Relaxed structures from a DFT study of Sn at the (10-12)[1-210] symmetric tilt grain boundary in hcp Ru

They can include metastable forms and reference structures, such as a clean host or a free molecule. Learned potentials proposed many of the starting structures, and made any amorphous part.

A slab (127 Ru and 1 Sn atoms), relaxed in r2SCAN with the first 24 atoms held:
128
Lattice="5.4082 6.3328 0 -5.4082 6.3328 0 0 0 37.48" pbc="T T F"
Ru -1.355 2.979 18.369
Ru 1.349 2.979 18.369
Ru -1.355 9.312 18.369
Ru 1.349 9.312 18.369
Ru -4.059 5.704 19.002
Ru -1.355 5.704 19.002
Ru 1.349 5.704 19.002
Ru 4.053 5.704 19.002
Ru -0.003 1.263 20.306
Ru -2.707 3.853 20.322
Ru -0.003 3.853 20.322
Ru 2.701 3.853 20.322
Ru -2.707 7.596 20.306
Ru -0.003 7.596 20.306
Ru 2.701 7.596 20.306
Ru -0.003 10.186 20.322
Ru -4.059 5.711 21.623
Ru -1.355 5.711 21.623
Ru 1.349 5.712 21.623
Ru 4.053 5.711 21.623
Ru -1.355 2.977 22.276
Ru 1.349 2.977 22.276
Ru -1.355 9.31 22.276
Ru 1.349 9.31 22.276
Ru -4.054 6.778 6.492
Ru -1.35 6.778 6.492
Ru 1.355 6.778 6.492
Ru 4.059 6.778 6.492
Ru 0.004 2.432 7.447
Ru -2.7 8.764 7.447
Ru 0.004 8.764 7.447
Ru 2.708 8.764 7.447
Ru -2.701 5.079 7.916
Ru 0.003 5.079 7.916
Ru 2.707 5.079 7.916
Ru 0.003 11.411 7.916
Ru -4.053 7.065 8.952
Ru -1.349 7.064 8.952
Ru 1.355 7.064 8.952
Ru 4.059 7.064 8.952
Ru -1.349 3.328 9.516
Ru 1.355 3.328 9.516
Ru -1.349 9.661 9.516
Ru 1.355 9.661 9.516
Ru -2.702 5.323 10.547
Ru 0.003 5.323 10.547
Ru 2.707 5.323 10.547
Ru 0.003 11.656 10.547
Ru 0.003 1.592 11.076
Ru -2.702 7.925 11.076
Ru 0.003 7.925 11.076
Ru 2.707 7.925 11.076
Ru -1.351 3.61 12.141
Ru 1.354 3.61 12.141
Ru -1.351 9.942 12.141
Ru 1.354 9.942 12.141
Ru -4.055 6.192 12.646
Ru -1.351 6.192 12.646
Ru 1.353 6.192 12.646
Ru 4.058 6.192 12.646
Ru 0.001 1.869 13.701
Ru -2.704 8.202 13.701
Ru 0 8.202 13.701
Ru 2.704 8.202 13.701
Ru -2.704 4.464 14.236
Ru 0 4.464 14.236
Ru 2.704 4.464 14.236
Ru 0 10.797 14.236
Ru -4.057 6.48 15.286
Ru -1.353 6.48 15.286
Ru 1.351 6.48 15.286
Ru 4.055 6.48 15.286
Ru -1.353 2.737 15.787
Ru 1.351 2.737 15.787
Ru -1.353 9.07 15.787
Ru 1.351 9.07 15.787
Ru -2.705 4.728 16.863
Ru -0.001 4.728 16.863
Ru 2.704 4.729 16.863
Ru -0.001 11.062 16.863
Ru -0.002 0.98 17.398
Ru -2.707 7.312 17.398
Ru -0.002 7.313 17.398
Ru 2.702 7.313 17.398
Ru -0.003 0.982 23.228
Ru -2.706 7.315 23.237
Ru -0.003 7.315 23.236
Ru 2.702 7.315 23.228
Ru -2.705 4.736 23.762
Ru -0.003 4.736 23.762
Ru 2.701 4.733 23.761
Ru -0.001 11.067 23.761
Ru -1.354 2.739 24.863
Ru 1.348 2.745 24.859
Ru -1.354 9.073 24.86
Ru 1.351 9.078 24.859
Ru -4.059 6.484 25.338
Ru -1.354 6.484 25.335
Ru 1.35 6.484 25.338
Ru 4.054 6.497 25.341
Ru -2.714 4.464 26.392
Ru 0.005 4.465 26.392
Ru 2.7 4.474 26.385
Ru -0.001 10.807 26.385
Ru -0.002 1.859 26.94
Ru 2.704 8.192 26.94
Ru -2.703 8.206 26.951
Ru -0.004 8.206 26.952
Ru -4.04 6.216 27.969
Ru -1.354 6.217 27.969
Ru 1.333 6.215 27.969
Ru 4.055 6.194 27.979
Ru -1.355 3.6 28.518
Ru 1.36 3.623 28.531
Ru -1.354 9.986 28.492
Ru 1.34 9.955 28.531
Ru -2.724 7.905 29.541
Ru 0.017 7.904 29.541
Ru 0.011 1.629 29.582
Ru 2.688 7.961 29.583
Ru -2.703 5.292 30.031
Ru -0.001 5.293 30.03
Ru 2.662 5.379 30.006
Ru 0.041 11.712 30.007
Ru -1.353 3.322 30.973
Ru 1.293 3.323 31.018
Ru 1.411 9.656 31.018
Sn -1.352 9.613 31.332

A slab (127 Ru and 1 Sn atoms), relaxed in r2SCAN with the first 24 atoms held:
128
Lattice="5.4082 6.3328 0 -5.4082 6.3328 0 0 0 37.48" pbc="T T F"
Ru -1.355 2.979 18.369
Ru 1.349 2.979 18.369
Ru -1.355 9.312 18.369
Ru 1.349 9.312 18.369
Ru -4.059 5.704 19.002
Ru -1.355 5.704 19.002
Ru 1.349 5.704 19.002
Ru 4.053 5.704 19.002
Ru -0.003 1.263 20.306
Ru -2.707 3.853 20.322
Ru -0.003 3.853 20.322
Ru 2.701 3.853 20.322
Ru -2.707 7.596 20.306
Ru -0.003 7.596 20.306
Ru 2.701 7.596 20.306
Ru -0.003 10.186 20.322
Ru -4.059 5.711 21.623
Ru -1.355 5.711 21.623
Ru 1.349 5.712 21.623
Ru 4.053 5.711 21.623
Ru -1.355 2.977 22.276
Ru 1.349 2.977 22.276
Ru -1.355 9.31 22.276
Ru 1.349 9.31 22.276
Ru 1.297 6.897 6.434
Ru 4.106 6.898 6.435
Ru -4.103 6.744 6.475
Ru -1.314 6.743 6.475
Ru 0.007 2.463 7.449
Ru -2.705 8.62 7.391
Sn 2.702 4.886 7.519
Ru -0.007 8.795 7.45
Ru 2.703 8.795 7.452
Ru -2.706 5.08 7.917
Ru -0.03 5.079 7.917
Ru 0.026 11.411 7.916
Ru -4.067 7.066 8.954
Ru -1.345 7.066 8.955
Ru 1.35 7.107 8.972
Ru 4.055 7.106 8.972
Ru -1.345 3.349 9.52
Ru 1.342 3.318 9.532
Ru -1.346 9.651 9.531
Ru 1.341 9.682 9.52
Ru -2.707 5.329 10.539
Ru 0.007 5.343 10.549
Ru 2.703 5.366 10.55
Ru -0.011 11.676 10.549
Ru 0.01 1.613 11.071
Ru -2.706 7.937 11.075
Ru -0.015 7.946 11.072
Ru 2.702 7.924 11.066
Ru -1.355 3.621 12.143
Ru 1.349 3.623 12.147
Ru -1.354 9.956 12.148
Ru 1.351 9.954 12.143
Ru -4.059 6.201 12.649
Ru -1.354 6.201 12.649
Ru 1.353 6.207 12.651
Ru 4.05 6.207 12.65
Ru -0.004 1.873 13.689
Ru -2.706 8.209 13.699
Ru 0 8.206 13.69
Ru 2.701 8.211 13.696
Ru -2.707 4.466 14.228
Ru -0.003 4.473 14.237
Ru 2.701 4.469 14.235
Ru -0.002 10.806 14.237
Ru -4.06 6.49 15.29
Ru -1.354 6.49 15.29
Ru 1.347 6.488 15.288
Ru 4.055 6.488 15.287
Ru -1.355 2.746 15.789
Ru 1.349 2.744 15.785
Ru -1.354 9.076 15.786
Ru 1.35 9.079 15.789
Ru -2.706 4.735 16.864
Ru -0.002 4.734 16.863
Ru 2.702 4.731 16.861
Ru -0.002 11.066 16.864
Ru -0.004 0.982 17.399
Ru -2.707 7.311 17.39
Ru -0.002 7.315 17.399
Ru 2.701 7.315 17.396
Ru -0.003 0.98 23.232
Ru -2.707 7.313 23.231
Ru -0.003 7.313 23.232
Ru 2.701 7.313 23.231
Ru -2.706 4.731 23.766
Ru -0.002 4.73 23.766
Ru 2.702 4.731 23.766
Ru -0.002 11.063 23.766
Ru -1.354 2.743 24.86
Ru 1.35 2.743 24.86
Ru -1.355 9.075 24.86
Ru 1.35 9.075 24.86
Ru -4.058 6.491 25.33
Ru -1.354 6.491 25.33
Ru 1.35 6.491 25.33
Ru 4.054 6.49 25.33
Ru -2.707 4.472 26.396
Ru -0.002 4.472 26.396
Ru 2.702 4.472 26.395
Ru -0.002 10.805 26.396
Ru -0.002 1.861 26.942
Ru -2.706 8.194 26.942
Ru -0.002 8.194 26.942
Ru 2.702 8.194 26.942
Ru -4.057 6.204 27.968
Ru -1.353 6.204 27.968
Ru 1.351 6.204 27.968
Ru 4.055 6.204 27.968
Ru -1.355 3.608 28.524
Ru 1.349 3.608 28.524
Ru -1.355 9.941 28.524
Ru 1.349 9.941 28.524
Ru -0.002 1.622 29.575
Ru -2.706 7.955 29.575
Ru -0.002 7.955 29.575
Ru 2.702 7.955 29.575
Ru -2.705 5.313 30.03
Ru -0.001 5.313 30.03
Ru 2.703 5.313 30.03
Ru -0.001 11.646 30.03
Ru -1.354 3.325 30.984
Ru 1.35 3.325 30.984
Ru -1.354 9.658 30.984
Ru 1.35 9.658 30.984

A slab (128 Ru and 1 Sn atoms), relaxed in r2SCAN with the first 24 atoms held:
129
Lattice="5.4082 6.3328 0 -5.4082 6.3328 0 0 0 37.48" pbc="T T F"
Ru -1.355 2.979 18.369
Ru 1.349 2.979 18.369
Ru -1.355 9.312 18.369
Ru 1.349 9.312 18.369
Ru -4.059 5.704 19.002
Ru -1.355 5.704 19.002
Ru 1.349 5.704 19.002
Ru 4.053 5.704 19.002
Ru -0.003 1.263 20.306
Ru -2.707 3.853 20.322
Ru -0.003 3.853 20.322
Ru 2.701 3.853 20.322
Ru -2.707 7.596 20.306
Ru -0.003 7.596 20.306
Ru 2.701 7.596 20.306
Ru -0.003 10.186 20.322
Ru -4.059 5.711 21.623
Ru -1.355 5.711 21.623
Ru 1.349 5.712 21.623
Ru 4.053 5.711 21.623
Ru -1.355 2.977 22.276
Ru 1.349 2.977 22.276
Ru -1.355 9.31 22.276
Ru 1.349 9.31 22.276
Ru -4.061 6.788 6.491
Ru -1.357 6.788 6.491
Ru 1.347 6.788 6.491
Ru 4.051 6.788 6.491
Ru -0.003 2.443 7.446
Ru -2.707 8.775 7.446
Ru -0.003 8.775 7.446
Ru 2.701 8.775 7.446
Ru -2.708 5.089 7.913
Ru -0.004 5.089 7.913
Ru 2.7 5.089 7.913
Ru -0.004 11.421 7.913
Ru -4.06 7.075 8.95
Ru -1.356 7.075 8.95
Ru 1.348 7.075 8.95
Ru 4.052 7.075 8.95
Ru -1.356 3.338 9.514
Ru 1.349 3.338 9.514
Ru -1.355 9.671 9.514
Ru 1.349 9.671 9.514
Ru -2.708 5.333 10.545
Ru -0.004 5.333 10.545
Ru 2.7 5.333 10.545
Ru -0.004 11.665 10.545
Ru -0.004 1.601 11.074
Ru -2.708 7.934 11.074
Ru -0.004 7.934 11.074
Ru 2.7 7.934 11.074
Ru -1.356 3.618 12.14
Ru 1.348 3.618 12.14
Ru -1.356 9.951 12.14
Ru 1.348 9.951 12.14
Ru -4.06 6.199 12.645
Ru -1.356 6.199 12.645
Ru 1.348 6.199 12.645
Ru 4.052 6.199 12.645
Ru -0.004 1.875 13.7
Ru -2.708 8.208 13.7
Ru -0.004 8.208 13.7
Ru 2.7 8.208 13.699
Ru -2.708 4.47 14.234
Ru -0.004 4.47 14.235
Ru 2.701 4.47 14.235
Ru -0.004 10.803 14.235
Ru -4.06 6.485 15.286
Ru -1.356 6.485 15.286
Ru 1.348 6.485 15.286
Ru 4.052 6.485 15.286
Ru -1.356 2.741 15.786
Ru 1.348 2.741 15.786
Ru -1.355 9.073 15.786
Ru 1.348 9.074 15.786
Ru -2.707 4.731 16.863
Ru -0.003 4.731 16.862
Ru 2.702 4.731 16.863
Ru -0.003 11.064 16.863
Ru -0.003 0.981 17.398
Ru -2.708 7.314 17.398
Ru -0.003 7.314 17.399
Ru 2.701 7.314 17.399
Ru -0.002 0.981 23.234
Ru -2.708 7.313 23.233
Ru -0.004 7.313 23.234
Ru 2.702 7.312 23.234
Ru -2.707 4.731 23.768
Ru -0.003 4.732 23.765
Ru 2.703 4.732 23.765
Ru -0.002 11.064 23.768
Ru -1.356 2.743 24.859
Ru 1.349 2.744 24.854
Ru -1.354 9.076 24.859
Ru 1.35 9.074 24.86
Ru -4.059 6.49 25.335
Ru -1.354 6.488 25.336
Ru 1.349 6.491 25.334
Ru 4.052 6.489 25.336
Ru -2.708 4.466 26.406
Ru 0.003 4.469 26.398
Ru 2.696 4.469 26.398
Ru -0.001 10.799 26.406
Ru -0.005 1.862 26.934
Ru -2.704 8.195 26.935
Ru -0.001 8.193 26.942
Ru 2.7 8.193 26.942
Ru -4.058 6.205 27.971
Ru -1.362 6.2 27.981
Ru 1.351 6.199 27.976
Ru 4.063 6.2 27.981
Ru -1.355 3.612 28.512
Ru 1.349 3.616 28.53
Ru -1.354 9.945 28.511
Ru 1.349 9.947 28.542
Ru -0.04 1.624 29.546
Ru -2.669 7.958 29.546
Ru 0.001 7.96 29.577
Ru 2.699 7.961 29.577
Ru 0.01 5.32 30.043
Ru 2.692 5.32 30.043
Ru -2.699 5.302 30.067
Ru -0.007 11.636 30.068
Ru -1.353 3.333 30.991
Ru 1.351 3.335 31.016
Ru 1.35 9.618 31.007
Ru -1.351 9.665 30.991
Sn -4.057 7.009 31.777
